Relaxed structures: amorphous B80H20 at 2.191 g/cm³

A learned potential made each cell by melting and quenching, and DFT then relaxed it at 0 K.

A cell of the glass, at a fixed density (B93H23), relaxed in r2SCAN+rVV10:
116
Lattice="9.2032 0 0 0 9.2032 0 0 0 9.2032" pbc="T T T"
B 8.151 3.383 0.042
B 1.297 1.814 0.064
B 6.816 7.028 0.104
B 4.812 1.649 0.208
B 5.351 3.343 0.196
B 4.662 4.893 0.189
B 2.013 3.26 0.28
H 3.668 1.46 0.389
B 2.745 4.703 0.516
B 7.935 0.382 0.941
B 8.956 1.955 0.894
B 6.799 3.298 1.007
B 8.457 6.19 0.993
B 6.102 0.492 1.12
B 5.241 6.249 1.148
B 2.323 7.229 1.134
H 1.112 0.035 1.201
H 3.854 9.08 1.242
B 5.703 2.132 1.615
B 1.17 2.64 1.565
B 7.832 4.627 1.575
B 5.765 4.683 1.655
B 6.861 6.201 1.725
H 8.427 8.856 1.711
B 7.378 1.746 1.773
B 2.596 3.671 1.804
B 0.767 6.695 1.769
B 2.337 5.703 1.905
B 3.31 8.342 1.953
B 1.479 8.467 2.002
H 5.705 8.975 1.977
B 3.821 6.712 2.051
H 3.08 1.18 2.842
H 6.873 6.708 2.8
B 3.669 3.287 3.029
B 0.334 2.879 3.053
B 8.201 3.972 3.091
B 5.173 4.156 3.148
B 5.231 2.386 3.176
B 1.243 5.85 3.241
B 0.325 7.6 3.18
H 8.353 7.688 3.19
B 2.754 0.013 3.267
B 7.939 2.123 3.285
B 3.053 5.974 3.571
B 3.743 7.688 3.575
B 1.06 9.158 3.584
B 3.708 1.771 3.796
B 0.456 4.482 3.843
B 0.25 1.4 3.913
B 6.65 3.662 3.866
H 4.81 7.817 4.056
B 3.818 4.584 4.226
B 2.826 3.056 4.533
B 1.177 2.991 4.612
H 7.808 6.024 4.61
H 5.294 0.173 4.739
B 5.114 1.328 4.697
B 6.593 2.178 4.683
B 5.565 4.918 4.677
B 8.065 4.879 4.682
B 7.956 1.126 4.848
H 5.766 6.078 4.765
B 0.91 7.841 4.81
H 6.831 7.992 4.797
B 2.414 8.669 4.839
B 2.379 6.933 4.867
B 7.621 8.689 5.366
B 3.604 1.813 5.509
B 6.672 3.749 5.517
B 0.315 1.644 5.558
B 0.465 4.661 5.57
B 3.773 3.55 5.849
B 0.966 6.281 5.938
B 9.048 8.039 6.083
B 0.994 0.244 6.175
B 2.717 0.577 6.154
B 5.109 2.333 6.241
B 8 2.342 6.163
B 8.148 4.107 6.315
B 0.401 3.118 6.354
B 5.253 4.12 6.356
H 6.551 8.83 6.448
B 3.275 8.217 6.525
H 4.459 8.214 6.51
H 3.676 5.831 6.584
B 2.751 6.561 6.578
H 6.641 6.698 6.679
H 2.877 3.996 6.799
B 1.613 4.221 6.962
B 6.727 0.235 7.515
B 1.529 5.939 7.544
B 0.17 6.969 7.507
B 2.073 0.034 7.578
B 7.485 1.77 7.592
B 0.39 8.67 7.613
B 5.712 1.773 7.739
B 6.695 6.172 7.741
B 7.666 4.631 7.836
B 5.681 4.657 7.89
B 1.094 3.013 8.014
B 1.932 7.547 7.97
H 4.453 6.92 8.056
B 8.28 0.333 8.329
B 8.966 2.03 8.441
B 6.703 3.217 8.429
B 8.214 6.223 8.413
H 4.493 8.751 8.491
B 5.419 0.258 8.611
B 5.265 6.261 8.576
H 2.126 0.788 8.662
B 1.336 4.665 8.683
H 3.516 5.221 8.877
H 2.651 7.444 9.094
B 6.922 8.683 9.073
B 8.917 4.885 9.195

A cell of the glass, at a fixed density (B91H23), relaxed in r2SCAN+rVV10:
114
Lattice="9.1383 0 0 0 9.1383 0 0 0 9.1383" pbc="T T T"
B 3.849 4.528 0.018
B 1.898 0.405 0.101
B 7.501 0.538 0.064
B 6.046 1.479 0.069
B 3.492 1.328 0.159
B 0.955 3.32 0.331
B 8.428 3.387 0.333
H 1.99 6.157 0.32
B 5.715 7.358 0.368
B 4 7.427 0.583
H 0.125 6.877 0.704
B 7.846 4.938 0.823
B 3.017 5.944 0.864
B 4.777 3.678 1.183
B 4.661 1.908 1.306
B 0.887 0.097 1.436
B 8.183 0.058 1.493
B 0.041 7.816 1.546
B 3.231 4.302 1.604
B 6.194 4.636 1.554
B 6.801 6.367 1.555
B 6.088 2.399 1.682
B 7.461 3.425 1.766
B 8.599 6.281 1.751
B 0.025 2.886 1.864
B 1.919 3.203 1.856
B 4.933 7.909 1.972
H 4.966 9.083 2.056
B 3.374 7.14 2.169
H 1.144 8.114 2.176
B 8.974 1.249 2.339
B 7.679 7.763 2.299
B 2.654 1.87 2.656
B 3.104 5.591 2.711
H 2.696 7.972 2.67
B 4.623 4.558 2.768
B 1.375 0.963 2.859
B 6.094 5.564 3.007
B 6.158 7.228 3.035
B 5.259 1.894 3.193
B 8.418 3.81 3.235
B 0.891 3.874 3.171
B 0.113 5.513 3.167
B 7.782 0.44 3.345
B 4.574 6.448 3.312
B 1.858 5.172 3.739
B 3.714 1.854 3.828
B 4.65 3.351 3.927
B 6.44 1.157 4.01
B 7.429 5.148 3.971
B 7.543 7.827 4.002
B 0.153 1.242 4.054
H 1.542 7.457 4.295
H 4.558 8.608 4.33
H 6.327 7.761 4.36
B 4.78 0.606 4.502
B 0.939 6.438 4.507
B 8.402 6.432 4.483
H 4.366 6.685 4.463
B 0.107 2.855 4.604
B 6.129 2.838 4.734
B 7.559 3.632 4.658
B 1.84 3.783 4.703
B 3.285 3.06 4.928
B 8.419 9.027 4.933
B 0.893 0.258 5.163
H 0.311 8.303 5.353
B 3.374 1.281 5.503
B 4.817 3.767 5.564
B 6.254 1.149 5.689
B 7.767 5.094 5.739
B 1.587 5.216 5.716
H 4.901 4.91 5.856
B 0.133 6.146 5.997
B 0.984 3.397 6.086
B 8.433 3.359 6.095
H 3.695 7.787 6.226
B 1.98 0.555 6.333
H 6.797 5.425 6.34
H 2.566 5.555 6.31
H 5.823 7.715 6.293
B 7.66 0.415 6.353
B 4.73 1.031 6.448
B 3.869 2.62 6.499
B 5.702 2.589 6.483
H 0.093 7.08 6.692
B 0.032 4.69 6.846
B 7.547 2.237 6.933
B 3.408 8.714 6.898
B 6.215 8.659 6.889
B 1.836 2.344 7.072
H 4.448 6.29 7.514
H 1.377 7.553 7.737
B 1.016 0.95 7.79
B 8.492 0.999 7.776
B 1.924 8.599 7.77
B 7.66 8.631 7.83
B 4.715 0.282 7.973
B 4.756 1.989 7.961
H 8.253 7.619 7.976
B 3.251 2.783 8.083
B 6.177 2.948 8.094
H 3.145 4.115 8.161
H 7.308 5.999 8.28
B 0.099 4.683 8.551
B 4.67 6.025 8.65
B 6.157 8.736 8.649
B 7.611 2.187 8.652
B 1.897 2.093 8.822
H 0.286 5.822 8.804
B 3.362 8.691 8.766
B 5.537 4.388 8.906
H 1.33 4.483 9.062
B 6.423 5.863 9.068

A cell of the glass, at a fixed density (B93H23), relaxed in r2SCAN+rVV10:
116
Lattice="9.2032 0 0 0 9.2032 0 0 0 9.2032" pbc="T T T"
B 5.11 3.751 0.024
B 2.887 0.85 0.194
B 1.368 1.653 0.171
B 6.461 4.949 0.194
B 1.298 7.486 0.189
B 2.885 8.26 0.299
B 9.081 0.876 0.589
B 7.213 1.838 0.634
B 9.05 8.322 0.604
B 1.868 4.61 0.711
B 4.135 1.655 1.014
B 1.426 9.153 1.001
B 5.676 1.037 1.105
B 1.359 3.077 1.149
B 0.121 4.598 1.11
B 4.673 4.953 1.077
B 1.341 6.144 1.24
B 6.842 7.111 1.177
B 4.233 7.72 1.31
B 5.829 8.561 1.317
B 4.43 3.255 1.671
B 6.13 5.677 1.682
B 8.346 1.706 1.932
B 2.807 5.523 1.918
B 8.31 7.348 1.86
B 4.369 0.157 1.973
B 2.786 3.709 2.052
B 4.48 6.235 2.144
B 6.699 1.933 2.237
H 1.624 9.035 2.156
B 9.201 6.051 2.366
B 8.641 8.885 2.41
B 0.119 2.932 2.519
B 7.018 8.277 2.538
H 2.231 1.339 2.612
B 1.777 2.412 2.66
B 8.47 4.547 2.756
B 6.826 4.565 2.805
B 7.595 0.67 3.121
B 5.878 3.131 3.07
B 1.595 6.295 3.061
B 5.912 5.95 3.332
B 4.334 3.691 3.415
B 2.789 4.985 3.484
H 6.125 8.448 3.464
B 4.055 0.069 3.642
H 1.921 7.319 3.566
B 2.591 3.366 3.834
B 4.405 5.376 3.777
H 2.95 8.929 3.922
H 0.979 0.522 3.986
B 6.449 1.625 3.964
B 0.209 5.488 3.972
B 6.361 7.355 3.999
B 9.15 3.859 4.102
B 9.027 9.146 4.07
B 1.113 2.684 4.221
B 5.852 4.454 4.204
H 3.682 2.862 4.277
H 9.136 8.073 4.542
H 4.014 1.175 4.601
H 3.611 5.837 4.586
B 1.551 4.47 4.659
H 7.429 7.54 4.689
B 5.175 0.7 4.781
B 7.969 1.1 4.83
B 5.05 8.172 4.903
H 8.719 6.019 5.019
B 0.585 1.214 5.069
B 8.814 2.549 5.085
H 4.089 7.539 5.171
H 4.466 2.965 5.647
B 6.532 7.632 5.683
B 6.515 1.385 5.765
B 6.492 4.507 5.802
H 1.816 4.744 5.777
H 2.96 8.979 5.796
H 0.897 7.306 5.901
B 8.107 3.684 6.128
B 8.07 5.368 6.105
B 7.451 9.18 6.119
H 4.379 6.017 6.219
B 5.72 9.053 6.242
B 5.138 3.531 6.428
B 0.921 0.657 6.611
B 6.732 6.235 6.593
B 6.667 2.78 6.78
B 5.14 5.334 6.81
B 0.922 8.062 6.812
B 2.375 9.029 6.813
B 8.731 9.028 7.145
H 2.558 2.337 7.241
B 9.004 4.587 7.373
H 0.976 4.651 7.377
H 2.694 6.557 7.434
H 3.091 4.114 7.543
B 2.069 1.372 7.723
B 8.327 2.949 7.724
B 4.25 4.128 7.699
B 8.151 6.108 7.76
B 5.188 8.894 7.822
B 5.244 2.699 7.928
B 2.336 7.596 7.906
B 0.032 1.457 8.029
B 3.488 9.087 8.096
B 9.006 7.587 8.175
B 6.427 6.303 8.302
B 4.852 1.216 8.633
B 4.867 5.509 8.57
B 8.095 0.046 8.678
B 6.842 3.193 8.837
H 2.249 4.67 8.815
B 4.258 7.268 8.77
B 8.216 4.493 8.935
B 6.38 0.208 9.005
B 5.901 7.778 9.015

A cell of the glass, at a fixed density (B91H23), relaxed in r2SCAN+rVV10:
114
Lattice="9.1383 0 0 0 9.1383 0 0 0 9.1383" pbc="T T T"
B 7.184 6.571 0.032
H 7.665 1.602 0.068
B 1.411 6.67 0.11
B 6.295 8.107 0.379
B 4.586 7.082 0.543
B 8.727 0.806 0.621
B 2.554 0.542 0.671
B 7.993 8.263 0.663
B 5.812 0.666 0.825
B 4.189 1.019 0.895
B 4.83 4.025 1.005
B 6.696 3.959 1.013
B 3.469 8.393 1.13
B 3.023 4.031 1.32
B 8.553 4.164 1.346
B 7.26 5.54 1.345
B 4.372 5.656 1.446
H 6.526 1.295 1.542
B 0.303 7.046 1.453
B 5.062 8.485 1.562
B 1.084 0.593 1.714
B 2.078 7.115 1.719
B 4.147 2.602 1.845
B 5.801 5.073 2.097
B 8.7 8.84 2.062
B 7.361 2.845 2.175
B 8.686 5.786 2.162
B 8.822 1.517 2.254
B 2.952 5.812 2.278
B 5.717 3.339 2.416
B 2.488 8.742 2.448
B 0.964 8.159 2.604
H 5.377 8.354 2.675
B 2.688 2.875 2.778
B 1.283 1.887 2.931
B 2.063 4.478 2.882
B 0.455 4.553 2.906
H 8.152 0.458 2.955
B 8.757 3.067 2.997
B 7.198 6.075 3.068
B 4.458 5.92 3.234
H 6.853 7.202 3.21
H 3.067 9.118 3.404
H 6.552 0.227 3.503
B 4.314 2.853 3.645
H 4.85 6.96 3.6
B 5.835 4.584 3.689
H 0.633 8.237 3.746
B 2.951 5.484 3.948
B 8.728 5.702 3.875
H 1.25 1.353 4.005
B 7.285 3.29 4.004
B 2.853 3.782 4.316
B 8.796 4.074 4.456
B 4.36 4.622 4.48
B 7.28 4.979 4.489
H 0.091 6.561 4.514
B 6.354 0.635 4.586
H 2.46 6.297 4.64
B 5.081 1.8 4.721
H 4.375 8.318 4.791
H 8.771 0.851 5.027
B 6.684 2.256 5.146
B 4.953 0.031 5.376
H 2.809 1.194 5.363
H 1.408 8.262 5.354
H 6.972 7.602 5.476
B 7.731 0.939 5.574
H 7.018 5.306 5.581
B 3.885 1.282 5.831
H 5.181 6.749 5.759
B 2.148 3.679 5.929
B 6.668 8.675 5.864
B 0.395 3.882 5.964
H 1.086 1.346 6.09
B 4.333 4.414 6.104
H 1.405 6.346 6.091
B 5.257 2.806 6.165
H 2.945 7.375 6.317
B 1.5 7.709 6.399
B 1.166 2.392 6.621
B 1.397 5.148 6.644
H 8.13 6.969 6.589
B 5.236 6.27 6.825
B 7.506 2.111 6.903
B 4.252 0.213 7.099
B 7.623 0.26 7.144
B 5.667 4.366 7.134
B 9.036 7.696 7.214
B 3.057 8.133 7.309
B 4.106 1.996 7.376
B 8.859 3.055 7.387
B 2.748 4.493 7.414
B 2.629 2.799 7.529
B 9.09 4.801 7.469
B 4.213 5.139 7.633
B 5.979 8.853 7.605
B 8.187 6.167 7.69
B 5.772 2.58 7.769
B 6.559 5.695 7.802
B 4.056 6.767 8.048
B 1.428 8.266 8.097
B 5.691 7.21 8.241
B 6.795 1.318 8.28
B 5.055 1.08 8.436
B 1.134 2.413 8.374
B 1.402 5.198 8.39
B 8.856 8.893 8.388
B 5.781 4.093 8.684
B 8.951 7.207 8.862
B 1.087 0.768 8.986
B 2.159 3.763 8.992
B 0.309 3.874 8.975
B 2.806 7.577 8.96

A cell of the glass, at a fixed density (B93H23), relaxed in r2SCAN+rVV10:
116
Lattice="9.2032 0 0 0 9.2032 0 0 0 9.2032" pbc="T T T"
B 6.979 0.851 0.477
B 0.742 1.021 0.646
B 2.166 0.058 0.668
B 0.584 8.503 0.724
B 5.473 0.092 0.767
B 2.873 6.408 0.94
B 6.979 8.398 0.882
B 4.779 2.873 1
B 4.685 6.43 0.993
B 3.048 2.903 1.086
H 8.211 2.887 1.061
B 5.579 4.432 1.103
B 2.237 4.647 1.249
B 8.389 0.274 1.449
H 6.841 4.148 1.447
B 2.219 1.528 1.527
B 7.709 1.938 1.53
B 2.062 7.784 1.52
B 5.859 1.709 1.569
H 0.959 1.922 1.587
B 8.608 6.391 1.637
B 5.499 7.802 1.585
B 0.822 4.569 2.195
H 0.063 3.674 2.329
B 3.963 3.841 2.28
B 5.002 5.324 2.388
B 3.383 5.56 2.377
B 7.095 7.54 2.419
B 0.543 7.573 2.383
B 2.909 9.194 2.399
B 4.645 9.142 2.474
B 6.559 4.721 2.601
B 7.652 5.898 2.926
B 8.297 1.172 2.958
B 6.896 2.123 3.031
B 0.135 5.988 3.087
B 8.351 8.748 3.199
B 2.138 1.332 3.307
B 5.337 1.45 3.283
H 0.182 1.778 3.322
B 5.477 7.649 3.311
B 2.04 7.696 3.253
H 1.727 3.76 3.57
B 4.335 2.837 3.734
B 1.607 5.096 3.746
B 6.845 3.554 3.841
B 5.326 4.438 3.799
B 4.616 6.274 3.824
B 2.642 2.768 3.874
B 2.842 6.326 3.857
B 0.585 8.209 4.111
B 6.936 8.217 4.096
B 5.42 9.163 4.115
B 0.532 0.824 4.217
B 6.986 0.816 4.187
B 2.031 9.145 4.174
B 8.216 6.07 4.565
H 7.805 3.49 4.728
H 2.273 2.778 5.136
B 0.434 5.281 5.148
H 0.253 1.343 5.242
B 5.032 3.629 5.231
H 7.307 1.173 5.268
B 3.583 2.713 5.291
B 5.2 5.381 5.319
B 2.267 5.482 5.324
B 3.772 6.379 5.343
B 8.064 4.602 5.379
B 0.102 7.238 5.443
B 7.53 7.377 5.442
B 4.645 0.004 5.611
B 2.896 9.186 5.637
H 2.704 4.281 5.7
H 5.881 2.994 5.771
B 6.75 5.762 5.962
B 3.774 1.38 6.198
B 3.818 7.784 6.172
B 3.864 4.654 6.25
B 1.112 6.008 6.418
H 0.727 3.458 6.702
B 0.104 4.471 6.68
H 8.366 0.155 6.834
B 7.558 4.467 6.938
B 6.714 7.359 6.911
B 8.399 8.176 6.929
B 5.251 0.878 7.003
H 6.243 1.521 6.953
H 7.093 3.386 6.977
B 5.292 8.307 7.007
B 2.369 0.868 7.073
H 1.368 1.505 7.063
B 0.926 7.492 7.086
B 2.372 8.314 7.063
B 3.841 1.428 7.898
B 3.859 7.771 7.896
B 3.832 4.59 7.963
B 6.93 5.786 8.026
B 0.83 5.968 8.137
H 6.197 3.143 8.313
B 8.54 4.748 8.275
H 1.488 3.242 8.404
B 7.618 7.387 8.352
B 3.014 9.187 8.449
B 4.721 0.027 8.456
B 0.075 7.652 8.535
H 7.242 1.126 8.563
B 3.869 6.314 8.712
B 3.832 2.82 8.76
B 5.294 3.718 8.776
B 2.298 5.449 8.833
B 5.4 5.411 8.776
H 0.377 1.592 8.882
B 2.42 3.764 8.898
H 8.621 3.789 8.967
H 6.669 7.875 8.975
B 8.537 6.175 9.152

A cell of the glass, at a fixed density (B91H23), relaxed in r2SCAN+rVV10:
114
Lattice="9.1383 0 0 0 9.1383 0 0 0 9.1383" pbc="T T T"
B 4.98 7.555 0.026
H 0.132 0.029 0.141
B 6.017 2.056 0.07
B 4.893 5.742 0.1
B 6.592 8.341 0.09
B 2.907 0.719 0.225
B 2.902 3.471 0.24
B 6.505 4.948 0.18
B 8.054 5.685 0.225
B 7.999 7.405 0.158
B 1.954 4.978 0.31
B 2.034 8.33 0.353
B 7.663 2.096 0.452
B 1.108 3.538 0.53
B 1.148 0.698 0.581
B 4.71 6.689 1.546
B 5.629 8.176 1.525
B 5.247 2.075 1.638
H 7.877 2.053 1.615
H 0.799 3.242 1.633
B 5.573 5.172 1.604
B 7.342 8.113 1.602
H 0.873 1.057 1.675
B 3.57 1.263 1.697
B 3.601 2.957 1.704
B 7.269 5.199 1.703
B 8.097 6.635 1.658
B 1.793 5.761 1.784
B 1.719 7.529 1.804
H 7.915 9.012 2.079
B 4.912 0.353 2.28
B 4.979 3.779 2.297
H 7.757 4.315 2.302
B 0.413 6.556 2.383
B 3.216 6.7 2.355
B 6.412 6.709 2.353
B 3.332 0.42 3.21
B 6.113 1.138 3.233
B 2.729 2.142 3.247
B 6.126 2.8 3.162
B 3.476 3.827 3.228
H 0.321 4.111 3.238
B 0.924 5.124 3.209
B 2.639 5.224 3.238
B 0.754 8.03 3.229
H 1.542 2.184 3.278
B 2.497 8.142 3.255
H 0.123 9.024 3.287
H 7.233 0.812 3.387
H 7.259 3.081 3.352
B 4.989 3.683 4.031
B 6.142 6.811 3.961
B 4.874 0.392 4.085
B 0.337 6.482 4.058
B 3.006 6.707 4.085
H 6.042 4.275 4.415
H 8.399 5.664 4.622
B 3.533 1.234 4.724
B 5.239 2.072 4.735
B 1.75 5.731 4.679
B 4.568 6.682 4.69
B 1.569 7.506 4.657
H 8.001 8.493 4.688
B 3.6 2.957 4.766
B 5.664 5.388 4.813
B 5.417 8.163 4.791
H 8.132 2.05 4.976
H 0.564 3.302 4.998
B 7.279 6.089 5.038
B 7.103 7.81 5.006
H 1.297 8.183 5.57
B 7.726 2.029 6.085
B 0.967 3.468 6.091
B 1.937 4.969 6.15
B 2.867 3.391 6.243
B 4.704 5.753 6.2
B 4.516 7.57 6.16
B 2.859 0.914 6.282
B 6.002 2.184 6.265
B 6.434 5.285 6.348
B 6.125 8.292 6.331
H 9.068 5.878 6.52
B 7.226 6.913 6.568
B 6.703 0.662 6.789
B 1.721 2.036 6.795
H 8.981 8.905 6.765
B 6.842 3.69 6.866
B 3.465 4.904 6.9
H 2.071 8.239 6.858
B 0.521 5.011 7.031
H 8.263 7.182 7.041
B 3.345 8.418 6.977
B 8.335 0.691 7.136
B 0.105 2.169 7.181
B 5.624 6.8 7.214
B 8.508 3.73 7.338
B 5.448 1.291 7.7
B 5.479 2.992 7.727
B 3.877 0.68 7.84
B 3.909 3.53 7.832
B 2.071 5.771 7.758
B 2.937 2.112 7.95
B 2.275 7.436 7.959
B 7.007 0.661 8.53
B 6.66 6.583 8.548
H 1.223 7.904 8.522
B 6.919 3.51 8.621
B 3.47 5.004 8.636
B 8.897 1.206 8.725
B 1.392 2.096 8.657
H 8.89 7.8 8.662
B 3.599 8.344 8.673
B 8.943 2.962 8.786
B 0.219 4.791 8.756
